Relaxed point defects in Si3Ge20 (Pm-3n)

Each is one defect in a periodic cell, named by the atoms that it adds and removes. Nearby atoms may have rearranged, and its site needn't be the most stable one. Unless it was free, the lattice is the bulk crystal's, which may come from another functional.

One interstitial Si atom (Ge80Si13, charge +2), loosely relaxed in r2SCAN:
93
Lattice="10.5156 10.5156 0 10.5156 0 -10.5156 0 10.5156 -10.5156" pbc="T T T"
Ge 10.564 10.884 -20.087
Si 12.505 12.466 -19.107
Ge 19.108 19.104 -19.098
Ge 15.8 14.549 -19.047
Ge 15.779 17.026 -19.044
Ge 9.283 10.511 -17.694
Ge 11.818 10.524 -17.706
Ge 13.871 13.858 -17.68
Ge 17.698 17.712 -17.677
Ge 12.528 15.784 -16.986
Ge 19.059 15.798 -17.004
Ge 14.582 12.517 -15.753
Ge 17.052 12.525 -15.765
Ge 14.534 19.059 -15.767
Ge 17.006 19.062 -15.758
Si 13.228 10.518 -15.7
Si 7.852 10.553 -15.702
Ge 12.52 15.786 -14.515
Ge 19.063 15.799 -14.53
Ge 7.201 7.207 -13.836
Ge 13.854 7.189 -13.834
Ge 9.3 10.541 -13.76
Ge 11.773 10.525 -13.76
Ge 7.215 13.877 -13.829
Ge 13.869 13.863 -13.835
Ge 17.725 13.875 -13.837
Ge 13.859 17.715 -13.836
Si 10.533 5.285 -13.148
Si 10.534 15.79 -13.131
Ge 15.798 14.559 -12.499
Ge 15.787 17.032 -12.498
Ge 8.6 8.604 -12.435
Ge 12.464 8.588 -12.438
Ge 8.608 12.479 -12.438
Ge 12.469 12.463 -12.435
Ge 19.121 12.473 -12.449
Ge 12.458 19.109 -12.445
Ge 10.551 3.289 -11.772
Ge 10.528 7.262 -11.752
Ge 10.541 13.806 -11.746
Ge 10.524 17.78 -11.749
Si 5.281 7.907 -10.512
Si 15.774 7.9 -10.508
Ge 3.294 9.286 -10.521
Ge 7.267 9.304 -10.508
Ge 13.801 9.288 -10.506
Ge 17.763 9.3 -10.515
Ge 3.304 11.768 -10.502
Ge 7.272 11.775 -10.508
Ge 13.807 11.761 -10.512
Ge 17.758 11.778 -10.533
Si 5.299 13.165 -10.513
Si 15.784 13.17 -10.515
Ge 10.595 3.33 -9.284
Ge 10.529 7.266 -9.277
Ge 10.542 13.792 -9.271
Ge 10.518 17.749 -9.271
Ge 8.591 1.98 -8.595
Ge 1.944 8.579 -8.595
Ge 8.601 8.609 -8.579
Ge 12.458 8.597 -8.575
Ge 8.609 12.466 -8.577
Ge 12.47 12.45 -8.586
Ge 5.279 4.041 -8.532
Ge 5.275 6.517 -8.53
Si 10.527 15.77 -7.874
Si 10.549 5.305 -7.846
Ge 7.2 3.399 -7.151
Ge 3.342 7.173 -7.18
Ge 7.2 7.217 -7.177
Ge 13.858 7.197 -7.186
Ge 9.296 10.537 -7.241
Ge 11.771 10.528 -7.24
Ge 13.869 13.849 -7.181
Ge 7.209 13.867 -7.186
Ge 1.993 5.247 -6.49
Ge 8.565 5.314 -6.469
Ge 4.035 1.999 -5.253
Ge 4.045 8.513 -5.255
Si 7.91 10.542 -5.251
Si 13.158 10.524 -5.255
Ge 6.506 2.027 -5.242
Ge 6.518 8.552 -5.249
Ge 2.003 5.262 -4.015
Ge 8.549 5.291 -3.996
Ge 3.359 3.344 -3.327
Ge 7.194 7.212 -3.32
Ge 9.299 10.539 -3.263
Ge 11.775 10.523 -3.263
Ge 5.28 4.039 -1.982
Ge 5.269 6.513 -1.979
Ge 1.967 1.936 -1.927
Ge 8.596 8.611 -1.924

One interstitial Si atom (Ge80Si13, charge -2, atomic moments summing to 0.8 μB), loosely relaxed in r2SCAN:
93
Lattice="10.5156 10.5156 0 10.5156 0 -10.5156 0 10.5156 -10.5156" pbc="T T T"
Ge 12.448 12.47 -19.119
Ge 19.095 19.116 -19.099
Ge 15.793 14.586 -19.002
Ge 15.763 17.038 -19.026
Ge 9.283 10.528 -17.759
Ge 11.766 10.518 -17.777
Ge 13.855 13.852 -17.704
Ge 17.705 17.715 -17.692
Ge 12.503 15.774 -17.017
Ge 19.056 15.783 -17.008
Si 7.899 10.52 -15.764
Si 13.144 10.508 -15.781
Ge 14.542 12.503 -15.778
Ge 17.025 12.51 -15.785
Ge 14.533 19.046 -15.763
Ge 17.018 19.046 -15.759
Ge 12.507 15.765 -14.532
Ge 19.08 15.784 -14.522
Ge 7.244 13.849 -13.87
Ge 7.195 7.183 -13.838
Ge 13.833 7.191 -13.849
Ge 9.268 10.52 -13.765
Ge 11.752 10.512 -13.788
Ge 13.851 13.835 -13.845
Ge 17.722 13.849 -13.849
Ge 13.845 17.694 -13.836
Si 10.554 5.254 -13.108
Si 10.525 15.775 -13.136
Ge 12.44 8.583 -12.452
Ge 19.107 12.446 -12.451
Ge 15.787 14.53 -12.51
Ge 15.777 17.002 -12.504
Ge 8.585 8.581 -12.422
Ge 8.552 12.436 -12.403
Ge 12.439 12.442 -12.448
Ge 12.446 19.089 -12.442
Ge 10.504 13.782 -11.758
Ge 10.505 17.764 -11.754
Ge 10.521 3.291 -11.741
Ge 10.531 7.237 -11.741
Si 13.283 4.398 -10.852
Si 5.261 7.865 -10.518
Si 15.76 7.881 -10.517
Ge 3.292 9.246 -10.517
Ge 7.228 9.317 -10.521
Ge 13.784 9.269 -10.518
Ge 17.751 9.279 -10.515
Ge 3.258 11.754 -10.521
Ge 7.048 11.833 -10.521
Ge 13.785 11.751 -10.521
Ge 17.758 11.757 -10.519
Si 15.778 13.146 -10.519
Si 4.968 13.419 -10.536
Ge 10.523 3.29 -9.285
Ge 10.524 7.251 -9.278
Ge 10.506 13.786 -9.28
Ge 10.502 17.764 -9.274
Ge 8.593 1.939 -8.585
Ge 1.933 8.573 -8.594
Ge 8.58 8.597 -8.607
Ge 12.442 8.593 -8.58
Ge 8.552 12.443 -8.642
Ge 12.442 12.449 -8.595
Ge 5.266 4.019 -8.529
Ge 5.259 6.492 -8.53
Si 10.532 5.267 -7.906
Si 10.521 15.775 -7.895
Ge 9.264 10.536 -7.27
Ge 7.199 3.336 -7.193
Ge 3.323 7.177 -7.194
Ge 7.189 7.194 -7.198
Ge 13.834 7.199 -7.18
Ge 11.75 10.524 -7.249
Ge 13.85 13.84 -7.19
Ge 7.216 13.854 -7.192
Ge 1.984 5.25 -6.497
Ge 8.544 5.274 -6.512
Ge 4.029 1.986 -5.262
Ge 6.512 1.986 -5.264
Ge 4.016 8.527 -5.266
Ge 6.5 8.535 -5.272
Si 7.891 10.527 -5.273
Si 13.144 10.51 -5.26
Ge 1.99 5.251 -4.005
Ge 8.555 5.278 -4.031
Ge 3.349 3.349 -3.319
Ge 7.199 7.206 -3.341
Ge 9.283 10.525 -3.284
Ge 11.764 10.514 -3.262
Ge 5.31 4.077 -2.054
Ge 5.254 6.524 -2.012
Ge 1.937 1.968 -1.912
Ge 8.585 8.603 -1.933

One interstitial Si atom (Ge80Si13, charge -4), relaxed in r2SCAN:
93
Lattice="10.5156 10.5156 0 10.5156 0 -10.5156 0 10.5156 -10.5156" pbc="T T T"
Ge 12.362 12.351 -19.194
Ge 19.195 19.198 -19.191
Ge 15.764 14.527 -19.046
Ge 15.787 17.02 -19.042
Ge 13.802 13.79 -17.764
Ge 17.749 17.759 -17.761
Ge 9.288 10.53 -17.734
Ge 11.753 10.502 -17.735
Ge 12.52 15.75 -17.027
Ge 19.028 15.796 -17.026
Si 13.151 10.51 -15.75
Ge 14.534 12.511 -15.795
Ge 17.022 12.509 -15.77
Ge 14.526 19.036 -15.768
Ge 17.016 19.036 -15.792
Si 7.885 10.52 -15.749
Ge 12.506 15.776 -14.536
Ge 19.041 15.769 -14.537
Ge 7.188 7.189 -13.852
Ge 13.843 13.841 -13.853
Ge 13.845 7.18 -13.845
Ge 9.275 10.509 -13.784
Ge 11.759 10.517 -13.786
Ge 7.19 13.848 -13.847
Ge 17.749 13.808 -13.816
Ge 13.795 17.738 -13.813
Si 10.521 5.284 -13.159
Si 10.512 15.743 -13.157
Ge 12.442 8.584 -12.457
Ge 8.589 12.446 -12.459
Ge 15.787 14.53 -12.523
Ge 15.758 17.013 -12.524
Ge 8.592 8.584 -12.439
Ge 12.444 12.44 -12.441
Ge 19.165 12.391 -12.39
Ge 12.374 19.159 -12.381
Ge 10.514 3.302 -11.759
Ge 10.519 7.248 -11.764
Ge 10.516 13.777 -11.766
Ge 10.517 17.724 -11.753
Si 5.289 7.872 -10.521
Si 15.746 7.89 -10.52
Ge 3.313 9.262 -10.519
Ge 7.258 9.271 -10.52
Ge 13.777 9.271 -10.522
Ge 17.736 9.296 -10.518
Ge 3.296 11.732 -10.524
Ge 7.256 11.758 -10.524
Ge 13.777 11.757 -10.521
Ge 17.719 11.766 -10.523
Si 5.286 13.137 -10.523
Si 15.744 13.157 -10.52
Ge 10.519 3.301 -9.289
Ge 10.52 7.249 -9.276
Ge 10.515 13.779 -9.279
Ge 10.519 17.726 -9.282
Ge 8.659 1.869 -8.662
Ge 1.869 8.638 -8.65
Ge 8.592 8.586 -8.601
Ge 12.446 8.583 -8.586
Ge 8.59 12.444 -8.588
Ge 12.441 12.442 -8.603
Ge 5.273 4.016 -8.517
Ge 5.248 6.499 -8.518
Si 10.522 5.284 -7.886
Si 10.513 15.744 -7.885
Ge 9.275 10.511 -7.258
Ge 11.758 10.517 -7.259
Ge 7.238 3.292 -7.229
Ge 3.286 7.22 -7.224
Ge 7.192 7.188 -7.188
Ge 13.844 7.182 -7.195
Ge 7.19 13.847 -7.197
Ge 13.844 13.839 -7.19
Ge 1.992 5.26 -6.506
Ge 8.528 5.252 -6.505
Ge 6.508 1.994 -5.274
Ge 4.013 8.52 -5.27
Si 7.882 10.518 -5.294
Si 13.149 10.509 -5.293
Ge 4.017 1.992 -5.249
Ge 6.502 8.516 -5.245
Ge 2.006 5.231 -4.018
Ge 8.513 5.281 -4.015
Ge 3.284 3.268 -3.28
Ge 7.237 7.244 -3.273
Ge 9.28 10.53 -3.309
Ge 11.744 10.499 -3.307
Ge 5.245 4.009 -2
Ge 5.272 6.502 -1.998
Ge 1.837 1.828 -1.849
Ge 8.683 8.687 -1.841
Si 10.51 10.511 -0.017

One interstitial Si atom (Ge80Si13, charge +1, atomic moments summing to 0.5 μB), loosely relaxed in r2SCAN:
93
Lattice="10.5156 10.5156 0 10.5156 0 -10.5156 0 10.5156 -10.5156" pbc="T T T"
Ge 10.673 10.935 -20.324
Si 12.492 12.483 -19.141
Ge 19.104 19.111 -19.082
Ge 15.793 14.549 -19.039
Ge 15.781 17.027 -19.029
Ge 9.263 10.51 -17.708
Ge 11.762 10.533 -17.749
Ge 13.864 13.841 -17.682
Ge 17.7 17.717 -17.673
Ge 12.526 15.779 -16.993
Ge 19.054 15.797 -16.998
Ge 14.574 12.514 -15.753
Ge 17.046 12.522 -15.763
Ge 14.536 19.055 -15.757
Si 7.867 10.541 -15.709
Si 13.196 10.527 -15.75
Ge 17.008 19.058 -15.745
Ge 12.517 15.783 -14.516
Ge 19.06 15.799 -14.522
Ge 7.196 7.203 -13.823
Ge 13.855 7.197 -13.833
Ge 9.289 10.534 -13.753
Ge 11.764 10.524 -13.782
Ge 7.217 13.871 -13.833
Ge 13.864 13.858 -13.834
Ge 17.722 13.871 -13.833
Ge 13.854 17.711 -13.828
Si 10.533 5.288 -13.146
Si 10.534 15.792 -13.126
Ge 15.793 14.552 -12.493
Ge 15.781 17.029 -12.486
Ge 8.597 8.601 -12.423
Ge 12.461 8.597 -12.441
Ge 8.612 12.476 -12.436
Ge 12.467 12.453 -12.438
Ge 19.122 12.471 -12.446
Ge 12.459 19.111 -12.436
Ge 10.546 3.291 -11.771
Ge 10.53 7.265 -11.746
Ge 10.545 13.803 -11.742
Ge 10.524 17.779 -11.736
Si 5.27 7.91 -10.501
Si 15.776 7.899 -10.501
Ge 3.285 9.303 -10.505
Ge 7.26 9.306 -10.501
Ge 13.801 9.284 -10.505
Ge 17.769 9.293 -10.501
Ge 3.315 11.796 -10.505
Ge 7.28 11.779 -10.505
Ge 13.806 11.758 -10.511
Ge 17.767 11.769 -10.522
Si 5.315 13.175 -10.512
Si 15.79 13.161 -10.512
Ge 10.596 3.332 -9.289
Ge 10.53 7.271 -9.267
Ge 10.544 13.795 -9.264
Ge 10.508 17.757 -9.256
Ge 8.617 1.939 -8.59
Ge 1.928 8.581 -8.579
Ge 8.598 8.612 -8.573
Ge 12.462 8.599 -8.568
Ge 8.612 12.467 -8.569
Ge 12.472 12.451 -8.583
Ge 5.287 4.034 -8.527
Ge 5.276 6.513 -8.523
Si 10.528 15.773 -7.869
Si 10.54 5.305 -7.848
Ge 7.222 3.377 -7.17
Ge 3.342 7.179 -7.182
Ge 7.2 7.214 -7.171
Ge 13.857 7.198 -7.175
Ge 9.299 10.538 -7.232
Ge 11.776 10.529 -7.232
Ge 7.207 13.866 -7.181
Ge 13.872 13.85 -7.179
Ge 1.998 5.252 -6.489
Ge 8.562 5.307 -6.47
Ge 4.044 2.002 -5.251
Ge 4.032 8.527 -5.258
Ge 6.518 2.013 -5.247
Ge 6.51 8.552 -5.247
Si 7.908 10.539 -5.245
Si 13.164 10.525 -5.247
Ge 2.008 5.265 -4.01
Ge 8.548 5.289 -3.995
Ge 3.361 3.344 -3.325
Ge 7.194 7.213 -3.317
Ge 9.298 10.534 -3.257
Ge 11.776 10.525 -3.257
Ge 5.286 4.043 -1.983
Ge 5.269 6.518 -1.976
Ge 1.961 1.941 -1.919
Ge 8.595 8.606 -1.913

One interstitial Si atom (Ge80Si13, charge -1, atomic moments summing to 1.2 μB), loosely relaxed in r2SCAN:
93
Lattice="10.5156 10.5156 0 10.5156 0 -10.5156 0 10.5156 -10.5156" pbc="T T T"
Ge 12.444 12.468 -19.109
Ge 19.096 19.118 -19.101
Ge 15.762 14.566 -19.045
Ge 15.768 17.028 -19.046
Ge 9.276 10.534 -17.763
Ge 11.758 10.516 -17.769
Ge 13.85 13.849 -17.702
Ge 17.703 17.715 -17.7
Ge 12.502 15.774 -17.023
Ge 19.049 15.784 -17.013
Si 7.889 10.529 -15.771
Si 13.144 10.511 -15.78
Ge 14.542 12.503 -15.775
Ge 17.02 12.512 -15.786
Ge 14.531 19.044 -15.776
Ge 17.012 19.052 -15.771
Ge 12.501 15.773 -14.54
Ge 19.052 15.788 -14.531
Ge 7.185 7.196 -13.843
Ge 13.837 7.186 -13.845
Ge 9.271 10.528 -13.78
Ge 11.752 10.514 -13.79
Ge 13.846 13.844 -13.85
Ge 7.188 13.861 -13.84
Ge 17.71 13.853 -13.849
Ge 13.84 17.701 -13.844
Si 10.526 5.264 -13.139
Si 10.516 15.779 -13.145
Ge 12.439 8.584 -12.453
Ge 12.442 12.445 -12.451
Ge 19.103 12.459 -12.453
Ge 15.779 14.538 -12.51
Ge 15.769 17.013 -12.506
Ge 8.583 8.594 -12.438
Ge 8.574 12.458 -12.439
Ge 12.443 19.098 -12.447
Ge 10.527 3.294 -11.752
Ge 10.517 7.247 -11.755
Ge 10.514 13.792 -11.76
Ge 10.505 17.766 -11.757
Si 13.291 4.358 -10.676
Si 5.249 7.885 -10.518
Si 15.762 7.895 -10.519
Ge 3.28 9.278 -10.521
Ge 7.238 9.293 -10.518
Ge 13.782 9.276 -10.522
Ge 17.757 9.287 -10.518
Ge 3.262 11.795 -10.522
Ge 7.202 11.777 -10.517
Ge 13.786 11.756 -10.524
Ge 17.76 11.764 -10.521
Si 15.78 13.15 -10.521
Si 5.216 13.214 -10.519
Ge 10.526 3.289 -9.284
Ge 10.516 7.251 -9.281
Ge 10.518 13.795 -9.281
Ge 10.505 17.77 -9.278
Ge 8.586 1.945 -8.587
Ge 1.931 8.585 -8.594
Ge 8.583 8.598 -8.596
Ge 12.443 8.586 -8.588
Ge 12.445 12.449 -8.598
Ge 8.581 12.459 -8.6
Ge 5.264 4.025 -8.532
Ge 5.254 6.5 -8.531
Si 10.525 5.267 -7.901
Si 10.518 15.783 -7.893
Ge 9.272 10.532 -7.255
Ge 11.754 10.519 -7.255
Ge 7.193 3.34 -7.19
Ge 3.323 7.188 -7.195
Ge 7.185 7.198 -7.193
Ge 13.839 7.19 -7.194
Ge 13.848 13.845 -7.195
Ge 7.195 13.861 -7.197
Ge 1.985 5.258 -6.5
Ge 8.535 5.274 -6.507
Ge 4.027 1.982 -5.276
Ge 6.506 1.996 -5.254
Ge 4.014 8.529 -5.262
Ge 6.494 8.537 -5.264
Si 7.885 10.529 -5.265
Si 13.143 10.507 -5.266
Ge 1.987 5.254 -4.016
Ge 8.534 5.263 -4.025
Ge 3.335 3.331 -3.344
Ge 7.192 7.2 -3.338
Ge 9.276 10.53 -3.277
Ge 11.757 10.51 -3.275
Ge 5.229 4.059 -1.983
Ge 5.255 6.518 -1.997
Ge 1.93 1.957 -1.931
Ge 8.582 8.6 -1.934

One interstitial Si atom (Ge80Si13, charge -3, atomic moments summing to 0.4 μB), relaxed in r2SCAN:
93
Lattice="10.5156 10.5156 0 10.5156 0 -10.5156 0 10.5156 -10.5156" pbc="T T T"
Ge 12.392 12.386 -19.169
Ge 19.147 19.153 -19.158
Ge 15.769 14.526 -19.051
Ge 15.779 17.019 -19.051
Ge 11.754 10.507 -17.751
Ge 9.284 10.519 -17.749
Ge 13.821 13.804 -17.742
Ge 17.723 17.736 -17.734
Ge 12.515 15.755 -17.024
Ge 19.034 15.788 -17.024
Si 7.886 10.514 -15.763
Si 13.146 10.512 -15.765
Ge 14.537 12.509 -15.788
Ge 17.021 12.505 -15.771
Ge 14.524 19.037 -15.767
Ge 17.008 19.037 -15.782
Ge 12.505 15.769 -14.537
Ge 19.045 15.774 -14.537
Ge 7.187 7.19 -13.847
Ge 13.845 7.184 -13.847
Ge 9.274 10.512 -13.792
Ge 11.755 10.514 -13.794
Ge 7.19 13.844 -13.847
Ge 13.844 13.836 -13.848
Ge 17.733 13.823 -13.831
Ge 13.808 17.725 -13.825
Si 10.519 5.264 -13.15
Si 10.514 15.754 -13.153
Ge 12.44 8.582 -12.459
Ge 8.588 12.445 -12.458
Ge 15.782 14.532 -12.516
Ge 15.761 17.014 -12.517
Ge 8.594 8.588 -12.442
Ge 12.441 12.435 -12.443
Ge 19.138 12.416 -12.409
Ge 12.395 19.139 -12.399
Ge 10.516 3.275 -11.752
Ge 10.517 7.243 -11.761
Ge 10.516 13.779 -11.765
Ge 10.517 17.744 -11.753
Si 5.284 7.881 -10.519
Si 15.753 7.896 -10.519
Ge 3.294 9.258 -10.518
Ge 7.259 9.276 -10.521
Ge 13.775 9.269 -10.523
Ge 17.759 9.294 -10.517
Ge 3.273 11.735 -10.524
Ge 7.258 11.76 -10.52
Ge 13.775 11.752 -10.522
Ge 17.739 11.772 -10.52
Si 5.28 13.132 -10.523
Si 15.75 13.149 -10.521
Ge 10.518 3.281 -9.292
Ge 10.518 7.247 -9.278
Ge 10.518 13.786 -9.283
Ge 10.519 17.757 -9.292
Ge 8.638 1.892 -8.639
Ge 1.899 8.611 -8.627
Ge 8.593 8.592 -8.6
Ge 12.446 8.582 -8.586
Ge 8.594 12.446 -8.584
Ge 12.44 12.44 -8.601
Ge 5.272 4.016 -8.523
Ge 5.251 6.497 -8.525
Si 10.521 5.271 -7.89
Si 10.515 15.767 -7.894
Ge 9.278 10.513 -7.251
Ge 11.758 10.515 -7.253
Ge 7.225 3.306 -7.215
Ge 3.302 7.204 -7.208
Ge 7.191 7.191 -7.194
Ge 13.843 7.185 -7.194
Ge 7.189 13.844 -7.194
Ge 13.845 13.837 -7.196
Ge 1.988 5.253 -6.505
Ge 8.531 5.259 -6.503
Ge 4.025 1.992 -5.26
Ge 6.51 1.993 -5.273
Ge 4.014 8.523 -5.269
Ge 6.498 8.518 -5.253
Si 7.887 10.516 -5.279
Si 13.147 10.515 -5.282
Ge 2 5.24 -4.019
Ge 8.518 5.274 -4.016
Ge 3.311 3.291 -3.307
Ge 7.216 7.228 -3.296
Ge 9.281 10.524 -3.294
Ge 11.751 10.508 -3.296
Ge 5.253 4.01 -1.99
Ge 5.267 6.503 -1.99
Ge 1.885 1.873 -1.884
Ge 8.648 8.649 -1.867
Si 10.512 10.51 -0.019

Ge in place of one Si atom (Ge81Si11, charge -2), loosely relaxed in r2SCAN:
92
Lattice="10.5156 10.5156 0 10.5156 0 -10.5156 0 10.5156 -10.5156" pbc="T T T"
Ge 12.476 12.472 -19.075
Ge 19.072 19.093 -19.125
Ge 15.783 14.526 -19.022
Ge 15.764 17.004 -19.038
Ge 9.229 10.525 -17.824
Ge 11.678 10.522 -17.831
Ge 17.691 17.708 -17.699
Ge 13.911 13.782 -17.591
Ge 12.511 15.736 -17.01
Ge 19.063 15.803 -17.011
Ge 12.141 9.318 -15.775
Si 7.909 10.528 -15.772
Ge 14.549 12.165 -15.778
Ge 17.023 12.552 -15.775
Ge 14.53 19.033 -15.773
Ge 17.012 19.057 -15.772
Ge 12.509 15.734 -14.538
Ge 19.062 15.801 -14.532
Ge 13.907 13.778 -13.96
Ge 7.173 7.191 -13.845
Ge 13.846 7.187 -13.84
Ge 7.188 13.859 -13.838
Ge 17.74 13.87 -13.842
Ge 13.83 17.678 -13.848
Ge 9.227 10.523 -13.722
Ge 11.675 10.52 -13.718
Si 10.515 15.769 -13.153
Si 10.524 5.268 -13.143
Ge 12.473 12.469 -12.475
Ge 19.123 12.463 -12.453
Ge 15.779 14.523 -12.527
Ge 15.761 17.001 -12.509
Ge 12.439 19.089 -12.464
Ge 8.554 8.576 -12.418
Ge 12.428 8.589 -12.412
Ge 8.565 12.469 -12.423
Ge 10.535 3.28 -11.757
Ge 10.528 13.784 -11.758
Ge 10.503 17.759 -11.766
Ge 10.501 7.243 -11.742
Si 5.253 7.887 -10.527
Si 15.769 7.889 -10.503
Ge 3.27 9.263 -10.536
Ge 7.235 9.288 -10.491
Ge 13.785 9.264 -10.494
Ge 17.753 9.288 -10.537
Ge 3.273 11.748 -10.503
Ge 13.789 11.748 -10.532
Ge 7.244 11.771 -10.488
Ge 17.759 11.771 -10.543
Si 5.263 13.147 -10.502
Si 15.778 13.147 -10.531
Ge 10.53 3.269 -9.274
Ge 10.504 7.245 -9.262
Ge 10.537 13.797 -9.276
Ge 10.504 17.759 -9.285
Ge 8.566 1.954 -8.609
Ge 1.917 8.589 -8.617
Ge 8.584 8.598 -8.569
Ge 12.44 8.574 -8.567
Ge 12.462 12.443 -8.595
Ge 8.611 12.463 -8.578
Ge 5.263 4.02 -8.539
Ge 5.246 6.498 -8.546
Si 10.518 5.255 -7.878
Si 10.527 15.785 -7.887
Ge 7.189 3.345 -7.193
Ge 3.333 7.188 -7.188
Ge 7.166 7.206 -7.179
Ge 13.831 7.164 -7.183
Ge 9.289 10.532 -7.239
Ge 11.766 10.517 -7.246
Ge 13.854 13.843 -7.186
Ge 7.227 13.872 -7.19
Ge 1.996 5.262 -6.501
Ge 8.524 5.276 -6.497
Ge 4.035 1.984 -5.259
Ge 6.513 1.99 -5.259
Ge 3.978 8.575 -5.255
Ge 6.481 8.574 -5.256
Si 13.156 10.507 -5.259
Si 7.899 10.568 -5.256
Ge 1.995 5.261 -4.016
Ge 8.522 5.274 -4.018
Ge 3.338 3.327 -3.331
Ge 7.164 7.205 -3.335
Ge 9.287 10.531 -3.274
Ge 11.764 10.515 -3.271
Ge 5.262 4.018 -1.977
Ge 5.245 6.497 -1.969
Ge 1.945 1.926 -1.923
Ge 8.584 8.597 -1.944

Si in place of one Ge atom (Ge79Si13, charge -2), loosely relaxed in r2SCAN:
92
Lattice="10.5156 10.5156 0 10.5156 0 -10.5156 0 10.5156 -10.5156" pbc="T T T"
Ge 12.187 12.59 -19.226
Ge 15.763 14.531 -19.054
Ge 19.103 19.13 -19.097
Ge 15.767 17.009 -19.048
Ge 9.328 10.537 -17.759
Ge 11.824 10.574 -17.807
Ge 13.804 13.756 -17.768
Ge 17.696 17.719 -17.71
Ge 12.511 15.721 -17.035
Ge 19.036 15.785 -17.023
Si 7.894 10.529 -15.784
Si 13.152 10.5 -15.77
Ge 14.536 12.491 -15.779
Ge 17.014 12.505 -15.773
Ge 14.527 19.039 -15.778
Ge 17.009 19.051 -15.773
Ge 12.511 15.752 -14.551
Ge 19.043 15.783 -14.543
Ge 7.183 7.192 -13.844
Ge 13.835 7.181 -13.841
Ge 9.273 10.51 -13.787
Ge 11.758 10.5 -13.787
Ge 13.858 13.83 -13.848
Ge 17.718 13.845 -13.842
Ge 7.203 13.85 -13.833
Ge 13.838 17.689 -13.85
Si 10.507 5.237 -13.155
Si 10.524 15.769 -13.149
Ge 15.785 14.527 -12.506
Ge 15.769 17.004 -12.507
Ge 8.587 8.58 -12.435
Ge 12.428 8.566 -12.44
Ge 8.597 12.446 -12.445
Ge 12.452 12.431 -12.449
Ge 19.127 12.461 -12.445
Ge 12.448 19.08 -12.447
Ge 10.528 13.782 -11.756
Ge 10.513 17.756 -11.754
Ge 10.545 3.285 -11.728
Ge 10.501 7.213 -11.737
Si 5.245 7.871 -10.516
Si 15.768 7.887 -10.515
Ge 3.28 9.256 -10.524
Ge 7.234 9.28 -10.515
Ge 13.783 9.268 -10.516
Ge 17.755 9.29 -10.52
Ge 13.795 11.747 -10.519
Ge 7.246 11.762 -10.518
Ge 17.764 11.765 -10.51
Si 15.79 13.145 -10.519
Si 5.275 13.152 -10.525
Ge 3.279 11.748 -10.415
Si 9.642 3.861 -9.574
Ge 10.513 7.252 -9.256
Ge 10.524 13.789 -9.275
Ge 10.513 17.77 -9.271
Ge 8.609 1.958 -8.595
Ge 1.937 8.584 -8.589
Ge 8.58 8.599 -8.587
Ge 12.439 8.592 -8.582
Ge 12.451 12.438 -8.588
Ge 8.588 12.456 -8.584
Ge 5.277 4.015 -8.531
Ge 5.263 6.489 -8.527
Si 10.504 5.248 -7.915
Si 10.516 15.78 -7.888
Ge 7.184 3.317 -7.181
Ge 3.328 7.185 -7.194
Ge 7.187 7.193 -7.186
Ge 13.825 7.171 -7.192
Ge 9.276 10.527 -7.242
Ge 11.759 10.516 -7.233
Ge 13.856 13.843 -7.196
Ge 7.178 13.852 -7.195
Ge 1.992 5.253 -6.499
Ge 8.531 5.268 -6.505
Ge 4.023 1.991 -5.256
Ge 4.017 8.524 -5.256
Ge 6.496 8.531 -5.254
Si 7.891 10.527 -5.251
Ge 6.502 1.994 -5.241
Si 13.148 10.512 -5.245
Ge 1.983 5.25 -4.019
Ge 8.536 5.265 -4.022
Ge 3.332 3.322 -3.317
Ge 7.189 7.19 -3.325
Ge 9.284 10.526 -3.264
Ge 11.769 10.517 -3.246
Ge 5.274 4.025 -1.988
Ge 5.253 6.499 -1.989
Ge 1.974 1.912 -1.88
Ge 8.587 8.593 -1.926
